Relaxed structures from a DFT study of the reaction Si-O + HCl → Si-Cl + H-O of one molecule with one Si-O bond in phosphosilicate glass with one P to eight Si (modelled as Si32P4O74)

They can include metastable forms, forms that only their symmetry keeps from distorting, and reference structures, such as a clean host or a free molecule. Many lattices were held, and may come from another functional. Learned potentials proposed many of the starting structures, and made any amorphous part.

A cell of the film with the gas or its products, at a minimum along the reaction's path (1 Cl, 1 H, 74 O, 4 P and 32 Si atoms), relaxed in r2SCAN+rVV10:
112
Lattice="12.1253 0.0608 -0.2685 0.059 11.2453 0.1404 -0.2671 0.1407 11.6367" pbc="T T T"
O 10.969 3.607 -0.134
Si 11.054 7.31 -0.092
Si 5.741 1.24 0.016
O 4.587 2.378 0.052
O 3.134 10.365 0.073
O 2.467 3.969 0.235
Si 9.055 9.733 0.226
Si 6.493 7.909 0.326
O 5.073 8.681 0.301
O 7.645 9.016 0.512
O 7.109 1.891 0.625
Si 4.394 9.971 0.981
O 1.047 0.275 1.137
Si 3.521 3.071 1.064
O 5.417 11.222 1.095
O 6.541 6.86 1.526
O 11.181 6.868 1.472
O 9.562 10.418 1.585
O 2.861 1.899 1.96
O 4.25 4.053 2.115
Si 7.558 2.259 2.152
O 8.463 3.606 2.264
Si 1.593 1.033 2.461
O 3.953 9.594 2.467
O 1.827 6.535 2.668
O 8.429 1.101 2.817
P 10.635 6.969 2.926
O 0.439 2.017 2.996
O 6.198 2.511 3.027
O 9.546 5.869 3.004
Si 6.16 6.656 3.068
Si 9.12 10.865 3.075
Si 5.298 3.828 3.314
O 6.287 5.093 3.341
O 4.671 7.215 3.426
O 10.189 8.279 3.356
Si 9.289 4.312 3.451
O 10.732 3.656 3.662
O 7.945 9.972 3.707
P 1.219 5.928 3.83
O 11.826 6.415 3.827
Si 4.274 8.75 3.795
O 2.085 11.299 3.811
O 1.155 4.377 3.866
O 7.234 7.433 3.987
Si 0.117 3.117 4.108
O 10.38 10.976 4.071
Si 7.131 8.933 4.596
O 5.564 9.355 4.574
O 4.544 3.793 4.748
O 2.962 8.92 4.704
O 8.512 4.282 4.866
Si 2.01 10.192 4.998
O 0.488 9.687 5.108
O 1.929 6.354 5.18
Cl 4.693 1.003 5.334
Si 11.229 10.428 5.318
O 0.377 2.546 5.579
O 6.314 5.169 6.112
O 7.659 8.865 6.114
O 11.495 0.428 6.154
Si 4.921 4.359 6.219
Si 7.912 4.93 6.214
O 10.458 9.372 6.268
O 2.475 10.782 6.448
O 8.607 6.362 6.493
Si 11.743 1.953 6.576
O 3.693 5.361 6.619
P 2.179 5.731 6.623
Si 3.616 0.42 6.939
O 10.361 2.738 6.891
O 1.221 4.695 6.965
Si 8.03 7.71 7.18
O 5.071 3.272 7.403
O 8.156 3.912 7.473
O 2.162 6.987 7.543
H 5.967 3.137 7.742
O 2.951 1.509 7.909
Si 10.292 9.362 7.874
O 6.706 7.315 8.003
O 4.737 10.894 8.015
Si 9.462 3.21 8.144
O 0.424 1.943 8.233
O 9.105 8.32 8.216
O 7.295 0.253 8.295
O 9.922 10.831 8.435
O 11.633 8.823 8.575
Si 1.859 2.061 8.947
O 4.325 7.636 8.88
Si 2.784 7.285 9.044
Si 8.715 0.39 9.086
O 9.075 1.969 9.099
O 10.207 4.348 9.053
Si 5.945 11.005 9.07
Si 5.864 7.907 9.227
O 2.257 3.573 9.309
O 6.16 9.472 9.52
O 1.998 8.568 9.592
O 2.585 6.028 10.028
O 5.587 0.803 10.14
Si 0.501 8.874 10.098
O 0.225 4.967 10.303
O 1.762 1.302 10.377
Si 1.825 4.659 10.403
P 10.869 4.709 10.425
O 6.333 7.187 10.598
O 10.264 6.143 10.714
O 0.425 10.358 10.705
O 8.647 11.011 10.716
O 0.11 7.796 11.248
O 9.801 8.701 11.364
Si 1.483 11.296 11.476

A cell of the film after the reaction (1 Cl, 1 H, 74 O, 4 P and 32 Si atoms), relaxed in r2SCAN+rVV10:
112
Lattice="12.1253 0.0608 -0.2685 0.059 11.2453 0.1404 -0.2671 0.1407 11.6367" pbc="T T T"
O 10.999 3.582 -0.115
Si 11.019 7.259 -0.132
Si 5.752 1.182 0.03
O 4.594 2.322 0.031
O 3.138 10.356 0.083
Si 9.05 9.711 0.212
O 2.474 3.92 0.28
Si 6.495 7.894 0.323
O 5.067 8.654 0.292
O 7.63 9.02 0.507
O 7.111 1.833 0.65
Si 4.389 9.935 0.993
Si 3.57 3.036 1.071
O 5.411 11.183 1.129
O 1.08 0.275 1.2
O 11.144 6.789 1.424
O 6.563 6.861 1.531
O 9.558 10.426 1.554
O 2.937 1.877 2
O 4.333 4.046 2.066
Si 7.567 2.222 2.168
O 8.454 3.579 2.24
Si 1.659 1.036 2.512
O 3.925 9.538 2.467
O 8.468 1.09 2.838
O 1.778 6.702 2.787
P 10.544 6.957 2.85
O 9.449 5.87 2.953
O 0.539 2.05 3.059
O 6.218 2.489 3.059
Si 6.201 6.651 3.074
Si 9.157 10.849 3.063
O 10.111 8.292 3.212
Si 5.34 3.831 3.303
O 6.348 5.085 3.33
Si 9.284 4.301 3.411
O 4.707 7.195 3.435
O 10.759 3.695 3.541
O 7.992 9.978 3.737
O 11.695 6.42 3.8
Si 4.3 8.726 3.803
O 1.147 4.478 3.873
P 1.116 6.03 3.882
O 2.152 11.295 3.854
O 7.262 7.44 3.993
O 10.453 10.947 4.017
Si 0.136 3.189 4.1
O 5.594 9.377 4.539
Si 7.156 8.939 4.601
O 4.545 3.852 4.711
O 3.023 8.906 4.761
O 8.587 4.245 4.864
Si 2.063 10.178 5.027
O 0.545 9.653 5.105
O 1.617 6.48 5.314
Si 11.287 10.421 5.281
Cl 4.77 1.109 5.486
O 0.316 2.692 5.609
O 11.596 0.438 6.076
Si 4.886 4.59 6.119
O 6.39 5.129 6.074
O 7.653 8.853 6.13
Si 7.973 4.904 6.208
O 3.901 5.933 6.168
O 10.493 9.391 6.24
P 2.385 5.831 6.532
O 8.651 6.357 6.457
O 2.511 10.8 6.471
Si 11.75 1.955 6.557
O 1.946 4.478 6.846
O 10.334 2.64 6.908
Si 3.646 0.41 7.001
Si 8.062 7.685 7.171
O 4.723 3.72 7.453
O 8.221 3.94 7.488
O 2.157 6.908 7.628
H 3.836 3.451 7.735
Si 10.324 9.37 7.847
O 3.002 1.505 7.997
O 6.757 7.258 8.014
O 4.726 10.826 8.067
O 0.449 1.94 8.205
Si 9.464 3.166 8.158
O 9.153 8.309 8.188
O 7.301 0.196 8.279
O 9.942 10.842 8.398
O 11.677 8.857 8.553
O 4.351 7.585 8.89
Si 1.843 2.028 8.989
O 10.296 4.263 9.045
Si 8.716 0.363 9.065
O 9.05 1.945 9.122
Si 2.814 7.243 9.106
Si 5.969 10.945 9.083
Si 5.899 7.848 9.227
O 2.258 3.535 9.362
O 6.201 9.41 9.515
O 2.017 8.526 9.64
O 2.632 5.992 10.103
Si 0.508 8.847 10.11
O 5.618 0.72 10.17
O 0.253 4.961 10.337
O 1.697 1.269 10.406
P 10.893 4.667 10.428
Si 1.845 4.633 10.458
O 6.35 7.146 10.613
O 10.242 6.091 10.667
O 8.665 10.967 10.686
O 0.417 10.304 10.782
O 0.077 7.739 11.213
O 9.771 8.654 11.353
Si 1.47 11.267 11.528
